Relaxed structures: amorphous Al37La33Hf30 oxynitride with 47% N

A learned potential made each cell by melting and quenching, and DFT then relaxed it at 0 K.

A cell of the glass, with its volume free (Al16Hf14La14N28O31), relaxed in r2SCAN+rVV10:
103
Lattice="11.3601 0 0 0 11.3601 0 0 0 11.3601" pbc="T T T"
La 6.353 8.254 0.023
La 9.858 0.135 0.089
O 4.156 2.736 0.33
N 5.667 5.626 0.337
N 7.588 0.129 0.528
O 1.677 9.77 0.564
Al 3.955 6.369 0.729
Al 7.352 1.908 1.129
Hf 3.606 9.65 1.138
O 0.264 0.704 1.493
O 8.436 5.732 1.487
N 0.204 3.929 1.66
La 9.707 7.79 1.697
N 4.628 7.907 1.672
O 8.944 2.176 1.919
O 7.644 8.864 1.914
Hf 4.008 1.982 2.197
O 3.24 5.802 2.221
Al 0.295 2.249 2.315
N 3.425 11.347 2.255
N 6.058 1.417 2.462
Hf 7.175 10.718 2.547
Hf 1.165 10.508 2.564
La 6.176 5.715 2.893
N 10.966 9.229 2.948
O 2.021 2.236 3.07
La 9.63 4.578 3.204
N 2.392 8.794 3.167
La 1.669 4.696 3.331
O 11.167 6.48 3.285
Al 3.469 7.25 3.327
Al 9.072 1.747 3.671
N 4.534 3.5 3.668
N 8.651 11.301 3.839
Al 0.793 7.906 3.907
N 10.811 2.378 4.019
O 6.039 9.994 4.032
O 8.111 6.234 4.145
Hf 6.049 2.294 4.341
N 7.947 3.101 4.409
N 4.743 6.462 4.542
La 3.819 10.278 4.538
N 0.717 11.156 4.501
O 2.046 6.678 4.58
Hf 10.215 10.151 4.628
Hf 1.139 1.736 5.01
O 5.254 0.825 5.479
Hf 4.173 4.532 5.542
O 8.786 8.764 5.485
Al 8.203 7.083 5.62
O 0.28 8.535 5.59
O 2.209 3.639 5.716
O 2.755 0.452 6.041
La 7.034 10.511 6.069
Al 4.893 7.216 6.223
Al 7.687 3.11 6.286
N 5.851 3.594 6.328
O 7.947 1.286 6.433
O 4.351 8.886 6.474
O 6.694 7.182 6.604
La 1.377 6.693 6.818
Al 4.204 0.939 6.936
O 9.363 6.751 6.931
N 10.027 10.669 6.852
N 0.394 1.705 7.006
La 1.059 10.452 7.034
N 3.784 5.888 7.084
Al 9.572 8.832 7.222
Hf 9.752 1.295 7.385
N 8.909 3.457 7.569
Hf 1.591 3.152 7.801
N 3.646 2.346 8.002
N 5.098 11.118 8.038
Al 5.3 3.193 8.083
N 0.433 4.893 8.134
O 7.974 9.137 8.127
Hf 9.748 5.134 8.269
Al 7.094 7.576 8.328
O 2.617 7.916 8.439
O 10.742 8.373 8.538
Hf 4.14 9.44 8.679
O 6.638 2.245 8.771
O 2.307 10.493 9.024
Hf 4.048 6.251 9.092
N 5.42 7.757 9.052
O 9.133 1.228 9.349
O 5.042 4.417 9.341
Al 8.249 2.87 9.436
La 6.827 0.021 9.568
N 8.184 6.733 9.599
O 1.438 2.606 9.755
Al 9.649 7.867 9.896
La 3.107 1.075 10.068
N 9.456 4.194 10.116
La 1.285 8.24 10.286
N 2.732 6.303 10.715
N 4.67 9.984 10.741
La 0.538 4.592 10.858
O 10.784 6.887 10.911
Al 5.375 3.901 11.037
O 9.502 9.246 10.981
Hf 7.924 5.171 11.062
N 7.094 3.189 11.165

A cell of the glass, with its volume free (Al15Hf13La14N27O29), relaxed in r2SCAN+rVV10:
98
Lattice="11.3361 0 0 0 11.3361 0 0 0 11.3361" pbc="T T T"
Hf 7.176 0.726 0.039
Al 6.771 3.771 0.278
N 0.26 10.403 0.438
N 8.542 4.366 0.476
La 1.826 4.652 0.553
La 9.516 6.818 1.035
Hf 4.611 10.316 1.051
N 5.231 0.871 1.297
O 10.915 3.03 1.47
N 8.243 1.48 1.618
N 8.971 9.209 1.593
Al 9.107 3.077 1.661
N 5.953 8.656 1.722
Hf 1.445 9.207 1.661
O 5.935 3.768 1.877
La 5.545 6.129 1.896
O 0.014 7.976 2.302
O 3.256 9.678 2.498
O 2.229 4.723 2.849
O 7.777 6.593 2.875
Al 10.316 9.275 2.906
La 4.759 2.297 3.149
Hf 7.454 8.884 3.073
O 0.325 10.457 3.137
Al 7.695 1.064 3.299
O 8.944 3.612 3.36
La 0.249 3.641 3.606
Al 8.686 5.339 3.729
O 10.392 5.705 3.717
N 6.881 10.787 3.806
O 4.715 5.63 3.966
O 6.715 2.227 4.419
N 9.435 9.437 4.484
La 4.459 9.766 4.636
Hf 10.966 0.141 4.708
N 9.101 1.035 4.658
Hf 2.733 5.726 4.668
O 4.138 0.725 5.141
O 0.865 1.67 5.129
O 1.413 7.151 5.109
O 6.585 8.304 5.094
Al 8.207 10.739 5.071
O 8.119 5.021 5.354
Hf 8.426 2.928 5.45
N 1.633 4.376 5.644
O 2.567 9.569 5.875
La 6.084 6.106 6.024
La 10.826 5.993 6.078
Al 9.821 9.358 6.301
Al 0.766 2.97 6.425
N 10.312 3.402 6.424
N 3.705 6.417 6.479
N 11.046 10.714 6.559
La 5.663 0.865 6.811
Al 6.831 8.983 6.847
Hf 2.347 7.847 6.879
N 8.192 10.27 6.858
La 2.071 0.207 7.05
O 9.857 7.849 7.1
N 5.28 9.86 7.151
N 7.765 2.705 7.444
O 1.726 2.506 7.782
O 0.928 6.644 7.821
La 3.131 4.483 7.938
N 7.009 7.491 7.901
Al 9.339 3.665 7.992
O 4.79 2.62 8.146
La 9.595 0.451 8.219
O 5.87 4.92 8.224
O 3.889 0.226 8.528
Al 6.385 3.247 8.626
N 9.315 5.367 8.769
Hf 8.874 7.365 8.846
N 2.673 8.693 8.804
Hf 4.605 9.74 9.096
O 0.61 0.103 9.153
O 10.013 2.855 9.501
Hf 6.136 6.454 9.577
Hf 0.596 6.877 9.791
N 2.564 5.724 9.933
N 10.418 8.313 10.122
Hf 1.497 9.895 10.12
Al 3.185 7.437 10.24
N 6.611 2.403 10.323
La 4.012 1.611 10.37
Al 9.67 4.421 10.37
N 4.926 7.877 10.364
O 9.051 11.188 10.508
N 6.095 10.346 10.638
N 7.705 7.328 10.672
O 5.733 5.09 11.04
O 11.09 5.405 10.956
N 3.177 10.623 10.966
La 0.045 1.379 11.157
O 2.107 2.529 11.288
N 1.756 7.95 11.331
Al 6.527 8.64 11.258
Al 9.882 9.767 11.315

A cell of the glass, with its volume free (Al16Hf14La14N28O31), relaxed in r2SCAN+rVV10:
103
Lattice="11.4502 0 0 0 11.4502 0 0 0 11.4502" pbc="T T T"
N 7.443 5.851 0.114
Al 7.549 7.722 0.099
Hf 1.934 5.258 0.239
O 3.865 1.468 0.579
Al 8.834 10.706 0.617
O 9.076 3.834 0.72
O 7.273 0.132 0.789
N 8.751 8.888 0.82
N 3.299 9.967 0.849
Hf 1.99 8.332 0.948
O 6.052 8.116 1.024
Hf 1.821 1.851 1.107
N 0.93 3.659 1.11
O 3.686 5.103 1.331
O 0.744 6.507 1.333
Hf 10.485 7.927 1.356
Hf 7.894 5.06 1.954
La 10.1 2.428 2.198
O 9.516 11.315 2.187
N 0.564 0.929 2.454
N 9.011 6.733 2.566
N 0.147 9.077 2.562
Al 3.793 9.704 2.589
O 7.286 3.088 2.65
La 4.845 3.215 2.7
Al 4.14 6.247 2.752
N 3.204 7.899 2.796
N 6.06 5.715 2.941
Al 11.089 10.839 2.866
O 2.741 2.355 3.003
La 6.994 8.337 3.066
La 7.312 0.565 3.181
O 5.374 10.13 3.31
La 1.26 4.506 3.378
O 10.177 4.358 3.651
N 2.861 10.679 3.918
Hf 1.77 0.982 4.122
N 3.448 5.106 4.1
Hf 9.812 6.338 4.358
La 1.558 8.708 4.498
N 5.361 1.254 4.576
O 9.344 1.361 4.582
O 7.794 10.068 4.55
O 0.09 11.019 4.693
Al 4.502 11.034 4.697
O 0.783 2.76 4.897
O 0.357 6.386 4.906
Hf 6.474 5.395 4.978
O 9.66 8.024 5.521
N 8.403 5.506 5.568
N 5.347 6.93 5.634
Al 10.392 0.426 5.756
La 9.573 3.303 5.835
Al 4.629 2.267 5.939
Al 8.666 9.383 5.922
O 2.874 1.538 5.978
Hf 3.748 5.532 5.988
N 5.418 3.993 6.054
O 2.344 6.996 6.545
N 4.518 10.347 6.478
Al 0.702 6.297 6.637
La 6.904 0.195 6.728
O 9.36 10.817 6.691
Hf 1.257 2.679 6.873
Hf 5.367 8.491 6.914
N 10.979 1.618 7.065
O 0.217 4.593 7.118
O 7.92 2.339 7.174
O 2.837 4.158 7.162
N 7.326 8.895 7.151
N 5.166 1.596 7.644
La 8.7 6.696 7.746
Hf 3.609 0.399 7.89
Hf 6.339 3.485 8.023
N 0.067 7.005 8.247
O 2.361 2.007 8.52
O 4.587 7.735 8.573
N 7.191 5.209 8.738
La 9.435 0.982 8.908
Al 3.052 3.646 8.916
Al 0.206 5.215 8.88
La 2.28 7.991 8.894
Al 7.779 9.43 8.911
O 0.572 9.935 8.891
O 9.352 8.687 8.973
N 7.409 11.189 9.095
Al 10.998 8.513 9.299
O 10.035 4.889 9.387
N 4.792 3.793 9.472
N 1.778 4.791 9.695
N 4.089 11.09 9.689
O 7.662 2.645 9.798
O 6.999 8.194 9.94
Hf 8.395 4.431 10.334
La 5.261 5.858 10.277
La 5.967 1.172 10.486
Al 0.281 10.596 10.599
La 4.917 9.096 10.734
O 10.04 11.214 10.846
N 3.009 7.28 11.009
N 1.365 0.478 11.104
N 0.22 8.678 11.09
Al 3.098 11.442 11.191
